Relaxed structures: P21/c Ag2SiS3(001) on Fm-3m CdO(100)

1 cell of Ag2SiS3(001) on 4 of CdO(100), with [010] along [011]; the film is strained by +1.0% and +0.7% in the plane and −1.1% along its normal. The learned potential PET-MAD placed the film on the substrate, for up to three pairs of terminations. DFT then relaxed up to 6 Å on each side of the interface, with the rest of the substrate held and the rest of the film rigid, and the same atoms of each slab alone.

The interface (16 Ag, 40 Cd, 40 O, 24 S and 8 Si atoms), relaxed in r2SCAN+rVV10:
128
Lattice="6.6548 0 0 0 6.6548 0 0 0 60.48" pbc="T T F"
Cd 1.665 1.662 7.874
Cd 4.992 1.662 7.874
O 0 3.326 7.866
O 3.327 3.326 7.866
Cd 1.665 4.989 7.874
Cd 4.992 4.989 7.874
O 0 6.654 7.866
O 3.327 6.654 7.866
O 1.66 1.662 10.21
O 4.987 1.662 10.21
Cd 3.325 3.325 10.198
Cd 6.652 3.325 10.198
O 1.66 4.989 10.21
O 4.987 4.989 10.21
Cd 3.325 6.653 10.198
Cd 6.652 6.653 10.198
O 0 0 12.538
O 3.327 0 12.538
Cd 1.664 1.664 12.538
Cd 4.991 1.664 12.538
O 0 3.327 12.538
O 3.327 3.327 12.538
Cd 1.664 4.991 12.538
Cd 4.991 4.991 12.538
Cd 0 0 14.891
Cd 3.327 0 14.891
O 1.664 1.664 14.891
O 4.991 1.664 14.891
Cd 0 3.327 14.891
Cd 3.327 3.327 14.891
O 1.664 4.991 14.891
O 4.991 4.991 14.891
O 0 0 17.244
O 3.327 0 17.244
Cd 1.664 1.664 17.244
Cd 4.991 1.664 17.244
O 0 3.327 17.244
O 3.327 3.327 17.244
Cd 1.664 4.991 17.244
Cd 4.991 4.991 17.244
Cd 0 0 19.596
Cd 3.327 0 19.596
O 1.664 1.664 19.596
O 4.991 1.664 19.596
Cd 0 3.327 19.596
Cd 3.327 3.327 19.596
O 1.664 4.991 19.596
O 4.991 4.991 19.596
O 0 0 21.949
O 3.327 0 21.949
Cd 1.664 1.664 21.949
Cd 4.991 1.664 21.949
O 0 3.327 21.949
O 3.327 3.327 21.949
Cd 1.664 4.991 21.949
Cd 4.991 4.991 21.949
Cd 0 0 24.302
Cd 3.327 0 24.302
O 1.664 1.664 24.302
O 4.991 1.664 24.302
Cd 0 3.327 24.302
Cd 3.327 3.327 24.302
O 1.664 4.991 24.302
O 4.991 4.991 24.302
O 3.334 0.008 26.644
O 6.647 0.008 26.643
Cd 1.664 1.661 26.649
Cd 4.991 1.664 26.636
O 3.332 3.317 26.639
O 6.65 3.317 26.643
Cd 1.662 4.99 26.619
Cd 4.99 4.989 26.639
O 1.64 4.979 28.924
O 1.698 1.647 28.982
O 5.031 1.679 28.999
Cd 0.024 3.342 28.967
Cd 3.305 3.367 28.978
O 4.958 4.996 28.957
Cd 0.015 6.612 28.983
Cd 3.307 6.633 28.965
Ag 4.796 1.776 31.293
S 0.016 0.229 31.778
S 2.841 3.251 31.846
Ag 2.313 0.871 32.473
S 6.093 3.736 33.249
Si 3.928 3.84 33.537
Si 6.003 5.907 33.499
S 3.843 6.003 33.779
Ag 0.874 2.312 34.811
S 3.31 2.864 35.298
S 0.31 6.532 35.254
Ag 5.16 1.377 36.395
Ag 1.844 4.816 36.372
S 6.641 3.329 37.464
S 3.649 6.301 37.533
Ag 4.241 3.888 38.006
S 0.501 0.169 38.97
Si 0.592 2.326 39.206
Si 2.66 0.295 39.259
S 2.752 2.452 39.49
Ag 5.671 5.388 40.455
S 6.26 2.976 40.931
S 3.271 5.95 41.001
Ag 4.746 1.245 42.073
Ag 1.406 4.463 42.101
S 2.933 2.728 43.227
S 6.594 6.411 43.166
Ag 2.35 0.32 43.703
S 6.093 3.265 44.672
Si 5.966 5.43 44.914
Si 3.939 3.354 44.951
S 3.812 5.518 45.193
Ag 0.891 1.806 46.163
S 0.313 6.052 46.641
S 3.307 2.368 46.695
Ag 5.16 0.885 47.795
Ag 1.844 4.323 47.772
S 0 2.849 48.866
S 3.635 5.827 48.969
Ag 4.241 3.399 49.253
S 0.504 6.413 50.428
Si 0.633 1.909 50.637
Si 2.664 6.499 50.711
S 2.807 2.009 50.822
Ag 5.469 4.795 51.612
S 6.367 2.577 52.399
S 3.321 5.715 52.538
Ag 1.581 4.086 52.597

The strained slab of P21/c Ag2SiS3(001) alone (16 Ag, 24 S and 8 Si atoms), relaxed in r2SCAN+rVV10:
48
Lattice="6.6548 0 0 0 6.6548 0 0 0 34.56" pbc="T T F"
Ag 4.88 1.607 6.744
S 6.648 0.001 6.837
S 3.01 3.132 6.969
Ag 2.158 0.887 7.746
S 6.121 3.69 8.538
Si 3.945 3.78 8.732
Si 5.994 5.863 8.662
S 3.829 5.939 8.95
Ag 0.883 2.297 10.092
S 0.301 6.525 10.411
S 3.307 2.841 10.508
Ag 5.155 1.378 11.59
Ag 1.84 4.816 11.567
S 6.636 3.33 12.659
S 3.644 6.302 12.729
Ag 4.236 3.889 13.202
S 0.496 0.17 14.165
Si 0.588 2.326 14.401
Si 2.656 0.295 14.455
S 2.747 2.453 14.685
Ag 5.666 5.388 15.65
S 6.256 2.976 16.126
S 3.266 5.951 16.196
Ag 4.741 1.246 17.268
Ag 1.402 4.463 17.296
S 2.929 2.729 18.423
S 6.59 6.412 18.362
Ag 2.345 0.321 18.898
S 6.088 3.265 19.867
Si 3.934 3.355 20.147
Si 5.962 5.431 20.109
S 3.807 5.518 20.388
Ag 0.887 1.807 21.358
S 0.309 6.053 21.837
S 3.302 2.369 21.891
Ag 5.155 0.885 22.991
Ag 1.84 4.324 22.968
S 6.65 2.85 24.061
S 3.63 5.828 24.165
Ag 4.237 3.4 24.448
S 0.5 6.414 25.623
Si 0.628 1.91 25.833
Si 2.66 6.5 25.906
S 2.803 2.009 26.017
Ag 5.465 4.795 26.808
S 6.363 2.578 27.595
S 3.316 5.716 27.733
Ag 1.577 4.087 27.793

The interface (16 Ag, 40 Cd, 40 O, 24 S and 8 Si atoms), relaxed in r2SCAN+rVV10:
128
Lattice="6.6548 0 0 0 6.6548 0 0 0 60.48" pbc="T T F"
Cd 1.665 1.662 7.869
Cd 4.992 1.662 7.869
O 0 3.326 7.861
O 3.327 3.326 7.861
Cd 1.665 4.989 7.869
Cd 4.992 4.989 7.869
O 0 6.654 7.861
O 3.327 6.654 7.861
O 1.66 1.662 10.205
O 4.987 1.662 10.205
Cd 3.325 3.325 10.192
Cd 6.652 3.325 10.192
O 1.66 4.989 10.205
O 4.987 4.989 10.205
Cd 3.325 6.653 10.192
Cd 6.652 6.653 10.192
O 0 0 12.533
O 3.327 0 12.533
Cd 1.664 1.664 12.533
Cd 4.991 1.664 12.533
O 0 3.327 12.533
O 3.327 3.327 12.533
Cd 1.664 4.991 12.533
Cd 4.991 4.991 12.533
Cd 0 0 14.886
Cd 3.327 0 14.886
O 1.664 1.664 14.886
O 4.991 1.664 14.886
Cd 0 3.327 14.886
Cd 3.327 3.327 14.886
O 1.664 4.991 14.886
O 4.991 4.991 14.886
O 0 0 17.239
O 3.327 0 17.239
Cd 1.664 1.664 17.239
Cd 4.991 1.664 17.239
O 0 3.327 17.239
O 3.327 3.327 17.239
Cd 1.664 4.991 17.239
Cd 4.991 4.991 17.239
Cd 0 0 19.591
Cd 3.327 0 19.591
O 1.664 1.664 19.591
O 4.991 1.664 19.591
Cd 0 3.327 19.591
Cd 3.327 3.327 19.591
O 1.664 4.991 19.591
O 4.991 4.991 19.591
O 0 0 21.944
O 3.327 0 21.944
Cd 1.664 1.664 21.944
Cd 4.991 1.664 21.944
O 0 3.327 21.944
O 3.327 3.327 21.944
Cd 1.664 4.991 21.944
Cd 4.991 4.991 21.944
Cd 0 0 24.297
Cd 3.327 0 24.297
O 1.664 1.664 24.297
O 4.991 1.664 24.297
Cd 0 3.327 24.297
Cd 3.327 3.327 24.297
O 1.664 4.991 24.297
O 4.991 4.991 24.297
O 3.339 0.006 26.638
O 6.649 0.008 26.636
Cd 1.666 1.664 26.634
Cd 4.992 1.663 26.631
O 3.339 3.322 26.636
O 6.648 3.32 26.639
Cd 1.666 4.993 26.614
Cd 4.995 4.991 26.643
O 1.683 5.018 28.918
O 4.968 1.618 28.996
O 1.649 1.697 28.952
Cd 0.025 3.349 28.96
Cd 3.29 3.347 28.973
O 5.021 4.96 28.975
Cd 0.043 6.639 28.977
Cd 3.313 6.631 28.963
Ag 4.958 1.854 31.292
S 3.469 3.823 31.794
S 6.498 6.643 31.812
Ag 5.84 4.34 32.462
S 2.997 0.585 33.245
Si 0.832 0.678 33.518
Si 2.896 2.757 33.503
S 0.731 2.837 33.771
Ag 4.432 5.814 34.803
S 3.863 3.38 35.256
S 0.21 6.364 35.282
Ag 5.399 1.664 36.365
Ag 2.059 4.88 36.388
S 3.541 0.177 37.457
S 0.549 3.15 37.526
Ag 1.141 0.736 37.999
S 4.056 3.672 38.963
Si 4.147 5.829 39.199
Si 6.215 3.798 39.252
S 6.306 5.955 39.483
Ag 2.571 2.236 40.448
S 3.16 6.479 40.924
S 0.171 2.799 40.994
Ag 4.961 1.311 42.094
Ag 1.646 4.749 42.066
S 3.494 3.259 43.159
S 6.488 6.231 43.22
Ag 5.904 3.823 43.696
S 2.993 0.113 44.665
Si 0.839 0.202 44.944
Si 2.866 2.278 44.907
S 0.712 2.366 45.185
Ag 4.446 5.309 46.156
S 3.868 2.9 46.634
S 0.207 5.871 46.688
Ag 5.399 1.171 47.765
Ag 2.059 4.388 47.788
S 0.545 2.673 48.91
S 3.559 6.333 48.915
Ag 1.144 0.259 49.246
S 4.118 3.213 50.438
Si 6.271 3.324 50.677
Si 4.22 5.371 50.668
S 6.378 5.505 50.812
Ag 2.463 1.553 51.622
S 0.266 2.456 52.472
S 3.415 6.061 52.472
Ag 1.793 4.32 52.601

The strained slab of P21/c Ag2SiS3(001) alone (16 Ag, 24 S and 8 Si atoms), relaxed in r2SCAN+rVV10:
48
Lattice="6.6548 0 0 0 6.6548 0 0 0 34.56" pbc="T T F"
Ag 5.116 1.762 6.732
S 3.57 3.624 6.892
S 0.053 6.643 6.896
Ag 5.798 4.471 7.734
S 3.037 0.551 8.54
Si 0.87 0.678 8.698
Si 2.947 2.734 8.686
S 0.786 2.843 8.94
Ag 4.454 5.807 10.088
S 3.881 3.384 10.451
S 0.217 6.376 10.462
Ag 5.399 1.67 11.567
Ag 2.059 4.887 11.59
S 3.541 0.184 12.659
S 0.549 3.156 12.728
Ag 1.141 0.742 13.201
S 4.056 3.678 14.165
Si 4.147 5.835 14.401
Si 6.215 3.804 14.454
S 6.306 5.962 14.685
Ag 2.571 2.242 15.65
S 3.16 6.485 16.126
S 0.171 2.805 16.196
Ag 4.961 1.317 17.296
Ag 1.646 4.755 17.268
S 3.494 3.266 18.362
S 6.488 6.237 18.422
Ag 5.904 3.83 18.898
S 2.993 0.119 19.867
Si 0.839 0.208 20.146
Si 2.866 2.284 20.109
S 0.712 2.372 20.388
Ag 4.446 5.316 21.358
S 3.868 2.906 21.837
S 0.207 5.878 21.891
Ag 5.399 1.178 22.968
Ag 2.059 4.394 22.991
S 0.545 2.68 24.112
S 3.559 6.34 24.117
Ag 1.144 0.266 24.448
S 4.118 3.219 25.64
Si 6.271 3.331 25.879
Si 4.22 5.377 25.87
S 6.378 5.511 26.014
Ag 2.463 1.559 26.824
S 0.266 2.462 27.674
S 3.415 6.067 27.675
Ag 1.793 4.326 27.803
